Relaxed surfaces of Sc5Hf3N8 (R-3m)

Miller indices refer to the conventional cell with roughly a = 6.4 Å, c = 15.6 Å. A slab's termination, or an adsorbate's site, needn't be the most stable one. Unless it was free, the lattice is the bulk crystal's, which may come from another functional.

A (01-12) slab with Hf2N4Sc2 beyond the crystal's formula (Hf8N20Sc12), relaxed in r2SCAN:
40
Lattice="6.3707 0 0 0 6.3716 0 0 0 24.0395" pbc="T T F"
N 0 0.045 7.512
N 3.185 0.039 7.54
N 0 3.142 7.516
N 3.185 3.141 7.512
Hf 1.586 1.6 7.637
Hf 4.784 1.6 7.637
Sc 1.588 4.773 7.6
Sc 4.783 4.773 7.6
N 1.604 1.583 9.707
N 4.767 1.583 9.707
N 1.603 4.789 9.749
N 4.767 4.789 9.749
Sc 0 3.213 9.818
Sc 3.185 3.203 9.81
Hf 3.185 6.342 9.813
Sc 0 6.353 9.81
N 3.185 -0.001 12.01
Sc 1.593 1.595 12.02
Sc 4.778 1.595 12.02
N 0 3.191 12.03
N 3.185 3.201 12.02
Hf 1.593 4.781 12.02
Hf 4.778 4.781 12.02
N 0 6.36 12.02
Hf 0 3.22 14.227
Sc 3.185 3.208 14.229
Sc 3.185 6.348 14.221
Sc 0 6.358 14.229
N 1.582 1.607 14.332
N 4.789 1.607 14.332
N 1.582 4.772 14.291
N 4.789 4.772 14.291
Hf 1.599 1.59 16.402
Hf 4.772 1.59 16.402
Sc 1.598 4.788 16.44
Sc 4.773 4.788 16.44
N 0 0.049 16.528
N 3.185 0.048 16.523
N 3.185 3.145 16.528
N 0 3.151 16.499

A (01-12) slab with HfN4Sc3 beyond the crystal's formula (Hf7N20Sc13), relaxed in r2SCAN:
40
Lattice="6.3707 0 0 0 6.3716 0 0 0 24.0494" pbc="T T F"
N 1.618 1.566 7.531
N 4.753 1.566 7.531
Sc 0 0.009 7.588
Hf 3.185 0.02 7.631
Sc 0 3.165 7.595
Sc 3.185 3.173 7.588
N 1.615 4.799 7.564
N 4.755 4.799 7.564
N 0 3.197 9.744
N 3.185 3.209 9.747
N 0 6.344 9.747
N 3.185 6.355 9.712
Sc 1.58 1.603 9.814
Sc 4.79 1.603 9.814
Hf 1.58 4.763 9.806
Hf 4.791 4.763 9.806
Sc 0 0.001 12.025
Sc 3.185 0.001 12.025
N 1.589 1.597 12.041
N 4.781 1.597 12.041
Hf 0 3.187 12.025
Sc 3.185 3.187 12.025
N 1.589 4.776 12.009
N 4.781 4.776 12.009
Hf 1.58 1.61 14.244
Hf 4.791 1.61 14.244
Sc 1.58 4.77 14.236
Sc 4.79 4.77 14.236
N 0 0.029 14.302
N 3.185 0.019 14.337
N 0 3.176 14.306
N 3.185 3.165 14.302
Hf 3.185 6.353 16.418
N 1.615 1.574 16.485
N 4.755 1.574 16.485
Sc 0 3.208 16.454
Sc 3.185 3.2 16.462
N 1.618 4.808 16.518
N 4.753 4.808 16.518
Sc 0 6.364 16.461

A (01-12) slab with Hf4N8Sc2 beyond the crystal's formula (Hf16N40Sc22), relaxed in r2SCAN:
78
Lattice="9.0101 0 0 0.0012 9.0101 0 0 0 24.0395" pbc="T T F"
N 2.226 2.234 7.528
N 4.528 4.532 7.523
N 8.988 4.476 7.523
N 0.153 0.045 7.559
Hf 2.253 0.009 7.633
Sc 4.561 2.174 7.564
Hf 8.961 2.178 7.602
N 6.795 2.393 7.604
Sc 2.254 4.497 7.571
Hf 6.76 4.513 7.629
N 6.72 6.61 7.572
N 2.274 6.777 7.561
Hf 4.597 6.838 7.604
Sc 8.919 6.845 7.567
N 4.354 8.972 7.559
N 4.531 2.24 9.737
Hf 6.741 2.183 9.745
N 8.985 2.238 9.688
N 2.253 4.521 9.747
N 6.759 4.489 9.734
N 0.007 6.768 9.739
N 4.504 6.77 9.69
N 2.254 8.99 9.736
Sc 4.555 0.007 9.754
Sc 2.269 2.266 9.796
Sc 0.005 4.514 9.781
Sc 4.501 4.497 9.78
Hf 2.237 6.743 9.785
Sc 6.775 6.816 9.763
Sc 8.96 8.999 9.754
N 6.757 0.032 9.899
Sc 2.254 0.002 12.02
N 4.512 0.019 12.02
Hf 6.759 0.002 12.02
N 6.75 2.249 12.004
Sc 0.001 2.251 12.02
N 2.259 2.255 12.033
Hf 4.504 2.255 12.02
N 0.01 4.518 12.02
Hf 2.255 4.507 12.02
N 4.499 4.495 12.02
Sc 6.76 4.507 12.02
Hf 0.005 6.758 12.02
N 2.251 6.759 12.007
Sc 4.508 6.762 12.02
N 6.77 6.764 12.035
N 9.007 8.995 12.02
N 6.762 8.982 14.14
Sc 2.241 6.747 14.244
N 2.256 0.023 14.303
Sc 4.559 0.014 14.286
N 0.005 2.243 14.35
N 4.502 2.245 14.301
Sc 6.745 2.197 14.277
Hf 2.272 2.271 14.255
Sc 0.008 4.516 14.259
N 2.256 4.492 14.293
Sc 4.504 4.5 14.259
N 6.761 4.524 14.306
Hf 6.778 6.83 14.294
N 8.989 6.773 14.303
Sc 8.965 9.006 14.285
N 4.534 6.775 14.352
Hf 8.923 2.175 16.436
Hf 6.759 4.5 16.41
N 6.725 6.62 16.436
Hf 4.558 6.835 16.437
Hf 2.256 9.004 16.407
N 0.156 0.041 16.48
N 2.235 2.237 16.478
Sc 4.601 2.168 16.473
N 6.799 2.404 16.467
Sc 2.256 4.516 16.469
N 4.532 4.537 16.517
N 8.992 4.481 16.516
N 2.283 6.78 16.511
Sc 8.958 6.839 16.475
N 4.357 8.968 16.48

A (01-12) slab with Hf4N6Sc4 beyond the crystal's formula (Hf16N38Sc24), relaxed in r2SCAN:
78
Lattice="9.0101 0 0 0.0012 9.0101 0 0 0 24.0395" pbc="T T F"
N 2.206 2.207 7.507
N 6.798 2.271 7.529
N 4.53 4.528 7.514
N 8.987 4.471 7.516
N 6.741 6.736 7.505
N 2.269 6.796 7.53
N 4.472 8.987 7.513
Hf 2.354 0.012 7.607
Sc 4.504 2.285 7.609
Hf 0.014 2.354 7.609
Sc 2.289 4.503 7.608
Hf 6.723 4.513 7.647
Sc 9.001 6.649 7.571
Hf 4.514 6.725 7.647
Sc 6.651 9.001 7.569
N 6.759 0.016 9.747
N 8.995 2.261 9.704
N 6.755 4.491 9.717
N 4.492 6.755 9.716
N 2.26 8.994 9.703
Sc 4.517 0.01 9.817
Hf 6.752 2.219 9.801
Sc 2.261 2.259 9.809
N 4.522 2.254 9.761
Sc 0.011 4.515 9.82
N 2.255 4.521 9.763
Sc 4.492 4.492 9.821
N 0.018 6.757 9.751
Hf 2.224 6.752 9.799
Sc 6.783 6.786 9.808
Sc 9.006 9.005 9.853
Sc 2.254 0.002 12.02
N 4.516 0.01 12.037
Hf 6.759 0.002 12.02
Sc 0 2.256 12.023
N 2.259 2.263 12.031
Hf 4.507 2.252 12.016
N 6.754 2.256 12.009
N 0.011 4.519 12.024
Hf 2.255 4.507 12.02
N 4.498 4.494 12.015
Sc 6.76 4.507 12.02
Hf 0.002 6.761 12.024
N 2.25 6.75 12.009
Sc 4.509 6.757 12.016
N 6.766 6.757 12.031
N 9.003 9.003 12.002
Sc 4.514 0.008 14.186
Sc 6.737 2.227 14.231
Hf 2.285 2.261 14.241
Sc 0.017 4.521 14.218
Sc 4.498 4.498 14.219
Sc 2.248 6.754 14.231
Hf 6.768 6.795 14.238
Sc 9.003 9.004 14.223
N 2.249 0.019 14.337
N 0.017 2.258 14.323
N 4.492 2.257 14.289
N 2.254 4.492 14.276
N 6.765 4.523 14.323
N 4.525 6.752 14.335
N 8.998 6.759 14.279
N 6.761 8.997 14.292
Hf 9.005 2.288 16.393
Sc 2.22 4.51 16.432
Hf 6.797 4.5 16.393
Sc 0.005 6.728 16.431
Hf 4.496 6.659 16.431
Hf 2.156 9.001 16.433
N 0.037 0.026 16.526
Sc 6.868 0.012 16.471
N 2.241 2.217 16.509
N 6.779 2.277 16.534
Sc 4.518 2.365 16.469
N 4.532 4.542 16.524
N 8.989 4.485 16.525
N 6.721 6.742 16.511
N 2.303 6.806 16.533

A (01-12) slab with Hf2N6Sc6 beyond the crystal's formula (Hf14N38Sc26), relaxed in r2SCAN:
78
Lattice="6.3716 0 0 0 12.7414 0 0 0 24.0494" pbc="T T F"
N 1.559 1.632 7.519
N 4.795 1.627 7.543
N 4.802 4.751 7.54
N 1.572 7.976 7.525
N 1.571 11.126 7.537
Sc 3.212 3.126 7.562
Hf 6.323 3.104 7.607
Sc 6.337 6.433 7.566
Sc 3.24 6.46 7.574
N 4.804 7.973 7.551
Hf 0.026 9.57 7.637
Sc 3.174 9.574 7.595
N 4.801 11.126 7.567
Sc 0.016 12.718 7.593
Sc 3.162 12.723 7.6
N 3.208 3.18 9.745
N 6.351 3.18 9.715
N 3.2 6.373 9.745
N 6.348 6.372 9.745
N 6.36 9.561 9.717
Sc 1.6 1.598 9.803
Hf 4.767 1.59 9.811
Hf 4.769 4.788 9.779
Sc 1.604 7.94 9.806
Hf 4.771 7.948 9.819
N 3.211 9.562 9.753
Sc 1.602 11.156 9.819
Hf 4.768 11.158 9.807
N 3.198 12.735 9.754
N 6.344 12.735 9.753
Sc 1.596 4.784 9.869
Sc 0.001 0 12.025
Hf 3.187 0 12.025
N 1.599 1.587 12.037
N 4.77 1.582 12.016
Sc 3.19 3.184 12.02
Sc 6.364 3.183 12.016
N 1.599 4.782 12.027
N 4.77 4.787 12.002
Sc 0.001 6.371 12.025
Hf 3.187 6.371 12.025
N 1.604 7.954 12.048
N 4.774 7.96 12.023
Sc 0.009 9.559 12.033
Sc 3.183 9.557 12.029
N 1.603 11.16 12.033
N 4.775 11.154 12.012
Hf 1.606 1.583 14.242
Sc 4.771 1.585 14.23
Hf 1.602 4.794 14.23
Sc 4.77 4.802 14.244
Sc 4.778 7.958 14.18
Sc 4.773 11.144 14.247
Hf 1.606 11.151 14.238
N 0.029 0.006 14.296
N 3.176 0.006 14.295
N 0.014 3.181 14.333
N 3.163 3.179 14.296
N 0.025 6.369 14.304
N 3.174 6.368 14.304
Hf 1.605 7.953 14.271
N 0.023 9.562 14.334
N 3.165 9.562 14.304
Sc 3.211 0.019 16.449
Hf 6.347 3.171 16.413
Hf 0.051 9.637 16.442
Sc 6.357 0.024 16.456
N 1.572 1.616 16.482
N 4.802 1.615 16.513
Sc 3.2 3.167 16.454
N 1.57 4.768 16.498
N 4.801 4.765 16.524
Sc 0.036 6.309 16.484
Sc 3.133 6.281 16.475
N 1.571 7.99 16.51
Sc 3.161 9.616 16.487
N 1.578 11.115 16.506
N 4.815 11.109 16.53
